Relaxed structures from a DFT study of these cases:
- HfCl4 adsorbed on a full inhibitor layer of acetic acid (bound by AcOH → C2H3O2* + ½ H2; 5.6 per nm²) on bare TiN(100)
- the reaction [C2H3O2]* + HfCl4 → Cl* + [C2H3O2]HfCl3* at a full inhibitor layer of acetic acid (bound by AcOH → C2H3O2* + ½ H2; 5.6 per nm²) on bare TiN(100)
- HfCl4 adsorbed on a full inhibitor layer of acetic acid (bound by AcOH → C2H3O2* + ½ H2; 5.6 per nm²), less one molecule per cell, on bare TiN(100)
- the reaction [C2H3O2]* + HfCl4 → Cl* + [C2H3O2]HfCl3* at a full inhibitor layer of acetic acid (bound by AcOH → C2H3O2* + ½ H2; 5.6 per nm²), less one molecule per cell, on bare TiN(100)

They can include metastable forms and reference structures, such as a clean host or a free molecule. Learned potentials proposed many of the starting structures, and made any amorphous part.

A slab (C20Cl4H30HfN80O20Ti80), relaxed in r2SCAN+rVV10 with the first 80 atoms held:
235
Lattice="13.3585 0 0 0 13.3585 0 0 0 30" pbc="T T F"
N 0 0 6
N 6.679 0 6
Ti 4.676 0.668 6
Ti 11.355 0.668 6
N 2.672 1.336 6
N 9.351 1.336 6
Ti 0.668 2.004 6
Ti 7.347 2.004 6
N 5.343 2.672 6
N 12.023 2.672 6
Ti 3.34 3.34 6
Ti 10.019 3.34 6
N 1.336 4.008 6
N 8.015 4.008 6
Ti 6.011 4.676 6
Ti 12.691 4.676 6
N 4.008 5.343 6
N 10.687 5.343 6
Ti 2.004 6.011 6
Ti 8.683 6.011 6
N 0 6.679 6
N 6.679 6.679 6
Ti 4.676 7.347 6
Ti 11.355 7.347 6
N 2.672 8.015 6
N 9.351 8.015 6
Ti 0.668 8.683 6
Ti 7.347 8.683 6
N 5.343 9.351 6
N 12.023 9.351 6
Ti 3.34 10.019 6
Ti 10.019 10.019 6
N 1.336 10.687 6
N 8.015 10.687 6
Ti 6.011 11.355 6
Ti 12.691 11.355 6
N 4.008 12.023 6
N 10.687 12.023 6
Ti 2.004 12.691 6
Ti 8.683 12.691 6
Ti 0 0 8.112
Ti 6.679 0 8.112
N 4.676 0.668 8.112
N 11.355 0.668 8.112
Ti 2.672 1.336 8.112
Ti 9.351 1.336 8.112
N 0.668 2.004 8.112
N 7.347 2.004 8.112
Ti 5.343 2.672 8.112
Ti 12.023 2.672 8.112
N 3.34 3.34 8.112
N 10.019 3.34 8.112
Ti 1.336 4.008 8.112
Ti 8.015 4.008 8.112
N 6.011 4.676 8.112
N 12.691 4.676 8.112
Ti 4.008 5.343 8.112
Ti 10.687 5.343 8.112
N 2.004 6.011 8.112
N 8.683 6.011 8.112
Ti 0 6.679 8.112
Ti 6.679 6.679 8.112
N 4.676 7.347 8.112
N 11.355 7.347 8.112
Ti 2.672 8.015 8.112
Ti 9.351 8.015 8.112
N 0.668 8.683 8.112
N 7.347 8.683 8.112
Ti 5.343 9.351 8.112
Ti 12.023 9.351 8.112
N 3.34 10.019 8.112
N 10.019 10.019 8.112
Ti 1.336 10.687 8.112
Ti 8.015 10.687 8.112
N 6.011 11.355 8.112
N 12.691 11.355 8.112
Ti 4.008 12.023 8.112
Ti 10.687 12.023 8.112
N 2.004 12.691 8.112
N 8.683 12.691 8.112
Ti 4.67 0.673 10.224
Ti 11.348 0.666 10.233
Ti 0.665 2.011 10.231
Ti 7.359 1.994 10.218
N 5.347 2.67 10.248
Ti 3.338 3.342 10.22
Ti 10.022 3.339 10.225
N 8.015 4.003 10.249
Ti 6.009 4.676 10.204
Ti 12.687 4.672 10.231
Ti 2 6.009 10.222
Ti 8.682 6.005 10.218
N 6.675 6.68 10.247
Ti 11.361 7.348 10.221
Ti 4.665 7.358 10.221
Ti 0.672 8.693 10.231
Ti 7.349 8.679 10.22
Ti 3.343 10.024 10.24
Ti 10.016 10.014 10.219
Ti 6.007 11.358 10.221
Ti 12.69 11.351 10.227
Ti 2.015 12.691 10.245
Ti 8.688 12.686 10.229
N 0.003 0 10.264
N 2.668 1.34 10.262
N 9.355 1.332 10.262
N 12.021 2.669 10.263
N 1.333 4.008 10.257
N 4.006 5.348 10.25
N 10.687 5.344 10.258
N 0.001 6.679 10.254
N 2.667 8.018 10.264
N 9.352 8.009 10.252
N 5.343 9.353 10.255
N 12.023 9.351 10.254
N 1.341 10.693 10.26
N 8.014 10.685 10.253
N 4.009 12.027 10.263
N 10.687 12.019 10.259
N 6.681 13.357 10.253
N 6.01 4.676 12.232
N 6.017 11.355 12.248
N 11.364 0.638 12.308
N 4.668 0.706 12.282
N 0.643 1.997 12.307
N 7.363 1.977 12.279
N 3.372 3.363 12.28
N 9.999 3.366 12.275
N 12.688 4.676 12.349
N 2.016 5.988 12.281
N 8.651 5.994 12.287
Ti 6.672 6.673 12.35
N 4.658 7.374 12.286
N 11.374 7.357 12.287
N 7.358 8.647 12.28
N 0.653 8.699 12.29
N 9.99 9.993 12.271
N 12.704 11.365 12.282
Ti 0.004 13.349 12.301
Ti 9.364 1.315 12.393
Ti 2.667 1.358 12.39
Ti 5.351 2.675 12.351
Ti 12.017 2.671 12.388
Ti 1.331 4.008 12.376
Ti 8.005 4.001 12.352
Ti 4.018 5.346 12.356
Ti 10.681 5.352 12.372
Ti 13.353 6.682 12.366
Ti 2.655 8.009 12.379
Ti 9.346 7.994 12.361
Ti 5.343 9.356 12.361
Ti 12.03 9.363 12.368
N 3.357 10.021 12.358
Ti 1.359 10.694 12.371
Ti 8.012 10.672 12.36
Ti 10.684 12.012 12.382
Ti 4.016 12.051 12.382
N 2.015 12.71 12.363
N 8.685 12.683 12.362
Ti 6.696 13.356 12.362
O 9.649 1.585 14.385
O 2.614 1.76 14.388
O 11.631 2.632 14.361
O 5.675 2.823 14.364
O 1.559 3.741 14.368
O 7.678 3.839 14.371
O 4.331 5.541 14.376
O 10.48 5.672 14.379
O 6.338 6.553 14.371
O 0.285 6.794 14.359
O 9.466 7.677 14.384
O 2.31 7.758 14.407
O 5.707 9.477 14.377
O 11.785 9.627 14.366
O 7.727 10.457 14.375
O 1.309 10.631 14.385
O 10.753 11.621 14.36
O 4.346 12.303 14.395
O 6.371 13.265 14.361
C 10.561 2.274 14.936
C 6.693 3.294 14.949
C 5.289 6.141 14.946
C 11.142 10.56 14.931
C 2.168 2.799 14.958
C 9.951 6.661 14.964
C 1.31 7.217 14.966
C 6.744 9.916 14.957
C 5.321 12.885 14.956
H 3.641 9.897 15.248
Cl 13.35 0.049 15.287
C 1.613 10.528 15.576
C 2.973 10.161 16.059
H 9.755 3.703 16.195
C 10.322 2.777 16.319
H 9.755 9.92 16.335
C 2.417 2.966 16.422
C 6.746 3.179 16.443
C 5.154 6.426 16.412
C 6.828 9.762 16.447
C 10.75 10.376 16.36
C 5.222 13.165 16.424
H 3.343 3.541 16.518
C 9.859 6.603 16.46
C 1.298 7.082 16.46
H 4.689 7.413 16.495
O 0.74 10.749 16.504
H 4.436 0.551 16.567
H 7.374 8.836 16.647
H 3.357 11.028 16.599
H 7.321 2.281 16.681
H 8.91 6.122 16.713
H 0.736 6.193 16.738
H 6.165 0.18 16.81
H 11.261 2.996 16.82
H 2.882 9.348 16.779
H 2.54 2.005 16.912
H 9.732 2.071 16.897
H 5.748 3.071 16.862
H 1.612 3.535 16.883
H 7.267 4.029 16.88
H 4.507 5.699 16.899
H 10.667 6.002 16.87
H 6.129 6.471 16.894
H 2.308 7.041 16.86
H 9.862 7.602 16.89
H 0.786 7.951 16.885
H 5.838 9.68 16.889
H 11.431 9.709 16.883
H 7.386 10.588 16.886
H 10.643 11.334 16.871
H 4.92 12.273 16.972
Hf 0.05 12.355 17.53
Cl 11.637 0.404 18.23
Cl 2.021 13.227 18.405
Cl 12.833 10.764 19.201

A slab (C20Cl4H30HfN80O20Ti80), relaxed in r2SCAN+rVV10 with the first 80 atoms held:
235
Lattice="13.3585 0 0 0 13.3585 0 0 0 30" pbc="T T F"
N 0 0 6
N 6.679 0 6
Ti 4.676 0.668 6
Ti 11.355 0.668 6
N 2.672 1.336 6
N 9.351 1.336 6
Ti 0.668 2.004 6
Ti 7.347 2.004 6
N 5.343 2.672 6
N 12.023 2.672 6
Ti 3.34 3.34 6
Ti 10.019 3.34 6
N 1.336 4.008 6
N 8.015 4.008 6
Ti 6.011 4.676 6
Ti 12.691 4.676 6
N 4.008 5.343 6
N 10.687 5.343 6
Ti 2.004 6.011 6
Ti 8.683 6.011 6
N 0 6.679 6
N 6.679 6.679 6
Ti 4.676 7.347 6
Ti 11.355 7.347 6
N 2.672 8.015 6
N 9.351 8.015 6
Ti 0.668 8.683 6
Ti 7.347 8.683 6
N 5.343 9.351 6
N 12.023 9.351 6
Ti 3.34 10.019 6
Ti 10.019 10.019 6
N 1.336 10.687 6
N 8.015 10.687 6
Ti 6.011 11.355 6
Ti 12.691 11.355 6
N 4.008 12.023 6
N 10.687 12.023 6
Ti 2.004 12.691 6
Ti 8.683 12.691 6
Ti 0 0 8.112
Ti 6.679 0 8.112
N 4.676 0.668 8.112
N 11.355 0.668 8.112
Ti 2.672 1.336 8.112
Ti 9.351 1.336 8.112
N 0.668 2.004 8.112
N 7.347 2.004 8.112
Ti 5.343 2.672 8.112
Ti 12.023 2.672 8.112
N 3.34 3.34 8.112
N 10.019 3.34 8.112
Ti 1.336 4.008 8.112
Ti 8.015 4.008 8.112
N 6.011 4.676 8.112
N 12.691 4.676 8.112
Ti 4.008 5.343 8.112
Ti 10.687 5.343 8.112
N 2.004 6.011 8.112
N 8.683 6.011 8.112
Ti 0 6.679 8.112
Ti 6.679 6.679 8.112
N 4.676 7.347 8.112
N 11.355 7.347 8.112
Ti 2.672 8.015 8.112
Ti 9.351 8.015 8.112
N 0.668 8.683 8.112
N 7.347 8.683 8.112
Ti 5.343 9.351 8.112
Ti 12.023 9.351 8.112
N 3.34 10.019 8.112
N 10.019 10.019 8.112
Ti 1.336 10.687 8.112
Ti 8.015 10.687 8.112
N 6.011 11.355 8.112
N 12.691 11.355 8.112
Ti 4.008 12.023 8.112
Ti 10.687 12.023 8.112
N 2.004 12.691 8.112
N 8.683 12.691 8.112
Ti 4.672 0.679 10.226
Ti 11.352 0.662 10.228
Ti 0.661 2.001 10.229
Ti 7.354 1.988 10.223
N 5.346 2.67 10.245
Ti 3.336 3.341 10.214
Ti 10.017 3.339 10.227
Ti 6.011 4.671 10.204
Ti 12.687 4.677 10.231
N 4.008 5.348 10.247
Ti 2.001 6.016 10.217
Ti 8.682 6.005 10.221
N 6.676 6.678 10.249
Ti 11.363 7.348 10.221
Ti 4.67 7.36 10.22
Ti 0.671 8.688 10.23
Ti 7.348 8.678 10.223
Ti 3.343 10.014 10.244
Ti 10.015 10.015 10.221
Ti 6.017 11.353 10.225
Ti 12.696 11.36 10.234
Ti 2.002 12.703 10.238
Ti 8.685 12.687 10.237
N 0.001 0.001 10.259
N 2.668 1.342 10.261
N 9.353 1.331 10.263
N 12.019 2.672 10.259
N 1.331 4.008 10.252
N 8.014 4.001 10.252
N 10.687 5.344 10.257
N 0.002 6.68 10.258
N 2.669 8.018 10.261
N 9.353 8.008 10.254
N 5.346 9.354 10.263
N 12.024 9.355 10.256
N 1.342 10.692 10.253
N 8.015 10.685 10.254
N 4.006 12.025 10.259
N 10.687 12.018 10.261
N 6.677 13.355 10.261
N 6.01 4.673 12.23
N 11.35 0.644 12.28
N 4.655 0.689 12.308
N 0.646 2.009 12.294
N 7.359 1.973 12.285
Ti 5.349 2.67 12.348
N 3.371 3.368 12.264
N 9.998 3.364 12.28
N 2.016 5.987 12.267
N 8.65 5.991 12.291
N 4.663 7.373 12.282
N 11.379 7.358 12.289
N 7.362 8.643 12.271
N 0.661 8.704 12.29
N 9.996 9.997 12.273
Ti 1.357 10.695 12.33
N 5.997 11.357 12.275
N 12.709 11.36 12.291
Ti 4.004 12.044 12.289
Ti 9.355 1.31 12.385
Ti 2.674 1.363 12.388
Ti 12.013 2.67 12.369
Ti 1.323 4.016 12.365
Ti 8.002 4 12.36
N 12.689 4.678 12.351
Ti 4.014 5.338 12.351
Ti 10.686 5.349 12.368
Ti 0.004 6.688 12.384
Ti 6.667 6.666 12.356
Ti 2.675 8.012 12.389
Ti 9.348 7.992 12.361
Ti 5.344 9.365 12.395
Ti 12.024 9.36 12.374
N 3.361 10.019 12.358
Ti 8.017 10.689 12.363
Ti 10.695 12.008 12.386
N 2.021 12.712 12.35
N 8.683 12.682 12.367
Ti 0.015 13.357 12.375
Ti 6.659 13.354 12.377
O 13.266 0.074 14.384
O 9.655 1.581 14.396
O 2.646 1.834 14.362
O 11.648 2.614 14.369
O 5.673 2.794 14.355
O 1.56 3.791 14.355
O 7.677 3.807 14.386
O 4.322 5.503 14.35
O 10.498 5.652 14.375
O 6.328 6.507 14.369
O 0.324 6.833 14.369
O 2.376 7.732 14.37
O 9.49 7.66 14.381
O 5.794 9.405 14.39
O 11.799 9.629 14.36
O 7.792 10.414 14.354
O 10.818 11.646 14.39
O 6.363 13.192 14.366
Cl 1.458 10.58 14.841
C 10.569 2.275 14.936
C 2.221 2.878 14.936
C 6.709 3.212 14.948
C 5.287 6.069 14.944
C 6.906 9.702 14.92
C 9.986 6.65 14.962
C 1.352 7.282 14.964
C 11.273 10.613 14.963
O 4.426 12.323 15.074
C 5.659 12.656 15.255
C 0.28 0.118 15.569
O 1.496 13.307 15.921
H 7.485 8.096 16.095
H 9.586 3.581 16.222
H 11.638 0.251 16.281
C 10.326 2.785 16.323
C 7.233 9.145 16.266
H 7.413 12.218 16.333
C 6.81 2.943 16.42
C 2.535 3.057 16.385
C 5.168 6.26 16.423
H 7.478 2.086 16.539
H 3.62 3.128 16.479
C 9.947 6.602 16.461
C 1.326 7.318 16.456
C 11.221 10.543 16.455
C 12.649 0.412 16.646
H 4.752 7.261 16.581
Hf 2.797 11.871 16.575
C 6.366 12.418 16.556
H 8.094 9.655 16.692
H 5.84 2.688 16.842
H 11.234 3.199 16.752
H 2.066 3.958 16.774
H 9.152 5.912 16.757
H 10.888 6.207 16.841
H 0.706 6.513 16.844
H 0.887 8.276 16.753
H 10.939 9.538 16.763
H 12.228 10.724 16.843
H 12.773 1.459 16.934
H 2.236 2.174 16.949
H 7.256 3.787 16.944
H 4.488 5.529 16.855
H 6.144 6.225 16.904
H 2.333 7.288 16.866
H 9.736 7.58 16.884
H 6.371 9.189 16.926
H 10.538 11.284 16.862
H 9.906 2.008 16.96
H 5.917 11.615 17.134
Cl 3.973 9.86 17.159
H 6.302 13.329 17.151
H 12.864 13.158 17.521
Cl 3.77 0.117 18.047
Cl 1.139 11.214 18.199

A slab (C18Cl4H27HfN80O18Ti80), relaxed in r2SCAN+rVV10 with the first 80 atoms held:
228
Lattice="13.3585 0 0 0 13.3585 0 0 0 25" pbc="T T F"
N 0 0 6
N 6.679 0 6
Ti 4.676 0.668 6
Ti 11.355 0.668 6
N 2.672 1.336 6
N 9.351 1.336 6
Ti 0.668 2.004 6
Ti 7.347 2.004 6
N 5.343 2.672 6
N 12.023 2.672 6
Ti 3.34 3.34 6
Ti 10.019 3.34 6
N 1.336 4.008 6
N 8.015 4.008 6
Ti 6.011 4.676 6
Ti 12.691 4.676 6
N 4.008 5.343 6
N 10.687 5.343 6
Ti 2.004 6.011 6
Ti 8.683 6.011 6
N 0 6.679 6
N 6.679 6.679 6
Ti 4.676 7.347 6
Ti 11.355 7.347 6
N 2.672 8.015 6
N 9.351 8.015 6
Ti 0.668 8.683 6
Ti 7.347 8.683 6
N 5.343 9.351 6
N 12.023 9.351 6
Ti 3.34 10.019 6
Ti 10.019 10.019 6
N 1.336 10.687 6
N 8.015 10.687 6
Ti 6.011 11.355 6
Ti 12.691 11.355 6
N 4.008 12.023 6
N 10.687 12.023 6
Ti 2.004 12.691 6
Ti 8.683 12.691 6
Ti 0 0 8.112
Ti 6.679 0 8.112
N 4.676 0.668 8.112
N 11.355 0.668 8.112
Ti 2.672 1.336 8.112
Ti 9.351 1.336 8.112
N 0.668 2.004 8.112
N 7.347 2.004 8.112
Ti 5.343 2.672 8.112
Ti 12.023 2.672 8.112
N 3.34 3.34 8.112
N 10.019 3.34 8.112
Ti 1.336 4.008 8.112
Ti 8.015 4.008 8.112
N 6.011 4.676 8.112
N 12.691 4.676 8.112
Ti 4.008 5.343 8.112
Ti 10.687 5.343 8.112
N 2.004 6.011 8.112
N 8.683 6.011 8.112
Ti 0 6.679 8.112
Ti 6.679 6.679 8.112
N 4.676 7.347 8.112
N 11.355 7.347 8.112
Ti 2.672 8.015 8.112
Ti 9.351 8.015 8.112
N 0.668 8.683 8.112
N 7.347 8.683 8.112
Ti 5.343 9.351 8.112
Ti 12.023 9.351 8.112
N 3.34 10.019 8.112
N 10.019 10.019 8.112
Ti 1.336 10.687 8.112
Ti 8.015 10.687 8.112
N 6.011 11.355 8.112
N 12.691 11.355 8.112
Ti 4.008 12.023 8.112
Ti 10.687 12.023 8.112
N 2.004 12.691 8.112
N 8.683 12.691 8.112
Ti 4.673 0.666 10.217
Ti 11.352 0.671 10.243
N 2.668 1.343 10.25
Ti 0.652 2.009 10.236
Ti 7.358 1.986 10.219
N 5.345 2.67 10.234
Ti 3.336 3.347 10.208
N 8.017 3.997 10.241
Ti 6.015 4.68 10.207
Ti 12.694 4.676 10.239
N 10.685 5.338 10.249
N 4.008 5.35 10.246
Ti 2.004 6.015 10.225
Ti 8.679 6.003 10.228
Ti 11.364 7.34 10.236
Ti 4.669 7.36 10.22
Ti 0.669 8.694 10.226
Ti 7.348 8.672 10.229
Ti 3.341 10.024 10.235
Ti 10.014 10.012 10.222
Ti 6.013 11.351 10.217
Ti 12.689 11.36 10.223
Ti 2.007 12.698 10.219
Ti 8.686 12.69 10.241
N -0.001 0.005 10.259
N 9.356 1.334 10.257
N 12.017 2.676 10.26
Ti 10.023 3.336 10.322
N 1.335 4.01 10.257
N 0.005 6.683 10.258
N 6.675 6.679 10.25
N 2.669 8.022 10.258
N 9.353 8.006 10.256
N 5.343 9.353 10.258
N 12.021 9.352 10.255
N 1.338 10.694 10.258
N 8.015 10.681 10.256
N 4.007 12.023 10.251
N 10.685 12.021 10.258
N 6.679 13.352 10.253
N 6.011 4.672 12.247
N 6.011 11.352 12.246
N 12.691 11.361 12.248
N 4.664 0.699 12.279
N 11.362 0.655 12.349
N 0.659 1.999 12.3
N 7.34 1.968 12.272
Ti 5.343 2.674 12.303
N 3.372 3.357 12.268
Ti 7.979 3.987 12.299
N 12.707 4.697 12.33
Ti 4.023 5.346 12.35
Ti 10.686 5.357 12.317
N 2.023 5.994 12.284
N 8.648 5.991 12.306
N 4.66 7.377 12.282
N 11.383 7.35 12.317
Ti 9.342 7.978 12.343
N 7.356 8.641 12.291
N 0.659 8.72 12.296
N 9.992 9.992 12.282
N 2.034 12.717 12.279
Ti 13.352 0.004 12.377
Ti 9.348 1.307 12.355
Ti 2.673 1.358 12.36
Ti 12.026 2.685 12.355
Ti 1.358 4.012 12.373
Ti 0.014 6.682 12.375
Ti 6.67 6.666 12.365
Ti 2.668 8.035 12.372
Ti 5.349 9.356 12.374
Ti 12.017 9.354 12.363
N 3.342 10.028 12.362
Ti 1.339 10.705 12.372
Ti 8.021 10.677 12.369
Ti 4.007 12.038 12.359
Ti 10.686 12.011 12.373
N 8.673 12.665 12.352
Ti 6.667 13.351 12.365
N 9.989 3.356 12.542
O 2.596 1.694 14.385
O 5.646 2.815 14.351
O 1.656 3.734 14.371
O 4.308 5.526 14.369
O 6.31 6.541 14.372
O 0.359 6.829 14.386
O 9.655 7.637 14.433
O 2.367 7.836 14.386
O 5.721 9.468 14.398
O 11.855 9.674 14.386
O 7.753 10.424 14.373
O 1.233 11.056 14.381
O 10.823 11.666 14.363
O 4.286 12.218 14.371
O 0.232 13.065 14.372
O 6.307 13.199 14.381
O 7.722 3.632 14.468
O 10.493 5.548 14.467
Cl 12.125 2.924 14.841
Cl 9.295 1.212 14.866
C 5.26 6.131 14.946
C 2.172 2.74 14.958
C 6.658 3.097 15.009
C 10.315 6.76 14.997
C 1.397 7.27 14.964
C 6.8 9.825 14.954
C 11.308 10.665 14.958
C 0.835 12.114 14.95
C 5.293 12.711 14.956
Hf 9.765 3.663 15.257
H 11.925 7.683 15.888
C 11.083 7.074 16.23
C 2.297 2.834 16.449
C 5.11 6.421 16.408
C 1.499 7.061 16.445
H 7.54 8.534 16.43
C 6.999 9.486 16.401
C 1.135 12.275 16.409
C 6.626 2.836 16.479
H 4.641 7.406 16.477
C 11.198 10.651 16.453
H 2.135 12.712 16.469
C 5.266 12.715 16.458
H 1.896 6.053 16.595
H 5.836 2.12 16.684
H 3.031 3.611 16.678
Cl 8.579 5.346 16.66
H 11.447 6.178 16.725
H 10.241 10.183 16.704
H 4.569 0.134 16.784
H 11.187 11.669 16.838
H 4.879 11.762 16.82
H 2.621 1.889 16.879
H 7.579 2.472 16.861
H 1.34 3.138 16.874
H 4.451 5.697 16.883
H 6.082 6.457 16.896
H 0.519 7.102 16.915
H 10.472 7.667 16.906
H 2.181 7.779 16.893
H 6.048 9.358 16.913
H 11.996 10.062 16.901
H 7.609 10.245 16.889
H 1.16 11.309 16.91
H 6.252 12.919 16.867
H 0.427 12.956 16.878
H 6.419 3.776 16.994
Cl 10.354 2.888 17.445

A slab (C18Cl4H27HfN80O18Ti80), relaxed in r2SCAN+rVV10 with the first 80 atoms held:
228
Lattice="13.3585 0 0 0 13.3585 0 0 0 25" pbc="T T F"
N 0 0 6
N 6.679 0 6
Ti 4.676 0.668 6
Ti 11.355 0.668 6
N 2.672 1.336 6
N 9.351 1.336 6
Ti 0.668 2.004 6
Ti 7.347 2.004 6
N 5.343 2.672 6
N 12.023 2.672 6
Ti 3.34 3.34 6
Ti 10.019 3.34 6
N 1.336 4.008 6
N 8.015 4.008 6
Ti 6.011 4.676 6
Ti 12.691 4.676 6
N 4.008 5.343 6
N 10.687 5.343 6
Ti 2.004 6.011 6
Ti 8.683 6.011 6
N 0 6.679 6
N 6.679 6.679 6
Ti 4.676 7.347 6
Ti 11.355 7.347 6
N 2.672 8.015 6
N 9.351 8.015 6
Ti 0.668 8.683 6
Ti 7.347 8.683 6
N 5.343 9.351 6
N 12.023 9.351 6
Ti 3.34 10.019 6
Ti 10.019 10.019 6
N 1.336 10.687 6
N 8.015 10.687 6
Ti 6.011 11.355 6
Ti 12.691 11.355 6
N 4.008 12.023 6
N 10.687 12.023 6
Ti 2.004 12.691 6
Ti 8.683 12.691 6
Ti 0 0 8.112
Ti 6.679 0 8.112
N 4.676 0.668 8.112
N 11.355 0.668 8.112
Ti 2.672 1.336 8.112
Ti 9.351 1.336 8.112
N 0.668 2.004 8.112
N 7.347 2.004 8.112
Ti 5.343 2.672 8.112
Ti 12.023 2.672 8.112
N 3.34 3.34 8.112
N 10.019 3.34 8.112
Ti 1.336 4.008 8.112
Ti 8.015 4.008 8.112
N 6.011 4.676 8.112
N 12.691 4.676 8.112
Ti 4.008 5.343 8.112
Ti 10.687 5.343 8.112
N 2.004 6.011 8.112
N 8.683 6.011 8.112
Ti 0 6.679 8.112
Ti 6.679 6.679 8.112
N 4.676 7.347 8.112
N 11.355 7.347 8.112
Ti 2.672 8.015 8.112
Ti 9.351 8.015 8.112
N 0.668 8.683 8.112
N 7.347 8.683 8.112
Ti 5.343 9.351 8.112
Ti 12.023 9.351 8.112
N 3.34 10.019 8.112
N 10.019 10.019 8.112
Ti 1.336 10.687 8.112
Ti 8.015 10.687 8.112
N 6.011 11.355 8.112
N 12.691 11.355 8.112
Ti 4.008 12.023 8.112
Ti 10.687 12.023 8.112
N 2.004 12.691 8.112
N 8.683 12.691 8.112
Ti 4.678 0.675 10.22
Ti 11.352 0.665 10.23
Ti 0.659 2.008 10.236
Ti 7.364 1.996 10.214
N 5.35 2.673 10.247
Ti 3.34 3.348 10.213
Ti 6.019 4.675 10.213
Ti 12.689 4.673 10.246
Ti 1.996 6.012 10.226
Ti 8.677 6.003 10.21
N 6.671 6.681 10.244
Ti 11.362 7.337 10.235
Ti 4.662 7.358 10.217
N 9.35 8.011 10.241
Ti 0.668 8.687 10.22
Ti 7.34 8.679 10.215
Ti 3.339 10.024 10.23
Ti 10.013 10.015 10.208
N 8.012 10.686 10.249
Ti 6.008 11.356 10.211
Ti 12.691 11.355 10.216
Ti 2.012 12.699 10.216
Ti 8.685 12.695 10.235
N 0.003 0 10.258
N 2.674 1.344 10.253
N 9.358 1.336 10.262
N 12.021 2.671 10.266
N 1.335 4.009 10.261
N 8.025 3.998 10.253
N 10.683 5.337 10.266
N 4.008 5.35 10.251
N 0 6.679 10.265
N 2.667 8.02 10.258
N 12.02 9.349 10.253
N 5.339 9.355 10.252
N 1.339 10.69 10.251
N 4.007 12.026 10.252
N 10.685 12.018 10.256
N 6.68 13.357 10.253
Ti 10.029 3.334 10.398
N 8.631 6.011 12.249
N 6.006 11.358 12.24
N 12.692 11.352 12.245
N 11.359 0.628 12.308
N 4.668 0.707 12.282
N 0.676 1.986 12.282
N 7.355 1.978 12.268
Ti 5.368 2.68 12.335
N 3.381 3.36 12.28
Ti 8 3.994 12.34
N 6.017 4.681 12.252
Ti 10.671 5.393 12.338
N 2.02 5.994 12.289
Ti 6.667 6.671 12.346
N 4.66 7.381 12.281
N 11.366 7.355 12.332
Ti 9.332 8.018 12.319
N 0.657 8.717 12.283
N 7.346 8.655 12.274
N 9.986 9.995 12.27
N 2.036 12.711 12.276
N 8.671 12.661 12.336
Ti 9.34 1.291 12.377
Ti 2.678 1.371 12.371
Ti 12.044 2.648 12.361
Ti 1.352 4.022 12.382
N 12.702 4.687 12.372
Ti 4.026 5.344 12.354
Ti 0.005 6.678 12.395
Ti 2.664 8.031 12.376
Ti 12.016 9.344 12.365
Ti 5.345 9.357 12.362
N 3.342 10.029 12.355
Ti 1.343 10.69 12.362
Ti 8.011 10.683 12.359
Ti 4.006 12.038 12.363
Ti 10.691 12.003 12.373
Ti 0.015 13.33 12.371
Ti 6.665 13.35 12.365
N 10.028 3.36 12.654
O 2.556 1.708 14.403
O 5.753 2.904 14.357
O 1.599 3.738 14.361
O 4.311 5.589 14.377
O 9.946 5.592 14.445
O 6.326 6.58 14.386
O 0.331 6.898 14.359
O 9.352 7.734 14.374
O 2.346 7.881 14.391
O 5.678 9.534 14.383
O 11.812 9.632 14.375
O 7.708 10.496 14.363
O 1.24 10.98 14.372
O 10.799 11.632 14.364
O 4.257 12.285 14.385
O 0.252 12.989 14.36
O 6.283 13.247 14.364
O 7.798 3.827 14.5
Cl 9.191 1.162 14.814
Cl 12.201 2.201 14.798
C 5.228 6.257 14.935
C 11.216 10.592 14.947
C 0.81 12.02 14.948
C 5.215 12.897 14.942
C 2.075 2.735 14.968
C 6.674 3.432 15.016
C 9.5 6.673 15.006
C 1.327 7.391 14.963
C 6.689 10.033 14.954
Hf 10.157 3.525 15.055
H 4.543 7.753 16.206
Cl 11.884 4.828 16.285
C 4.974 6.754 16.325
H 4.539 0.882 16.393
C 10.947 10.471 16.416
C 1.002 12.134 16.429
C 5.06 13.279 16.384
C 2.056 2.8 16.464
C 6.415 3.629 16.474
C 9.15 6.666 16.455
C 1.286 7.36 16.458
H 9.978 9.972 16.515
C 6.697 10.085 16.455
H 5.343 3.752 16.617
H 8.221 7.221 16.579
H 1.955 12.648 16.583
H 1.063 3.115 16.789
H 2.763 3.57 16.783
H 4.252 6.127 16.842
H 1.508 6.337 16.774
H 0.276 7.579 16.801
H 7.252 9.22 16.825
H 5.684 10.042 16.85
H 7.215 10.98 16.793
H 6.032 0.049 16.856
H 2.327 1.846 16.91
H 6.972 4.469 16.879
H 9.074 5.667 16.875
H 5.898 6.841 16.893
H 2.014 8.045 16.886
H 11.702 9.856 16.901
H 1.064 11.15 16.89
H 10.87 11.455 16.875
H 4.45 12.553 16.918
H 0.214 12.739 16.873
H 6.745 2.737 17.008
H 9.947 7.187 16.989
Cl 9.403 3.098 17.304
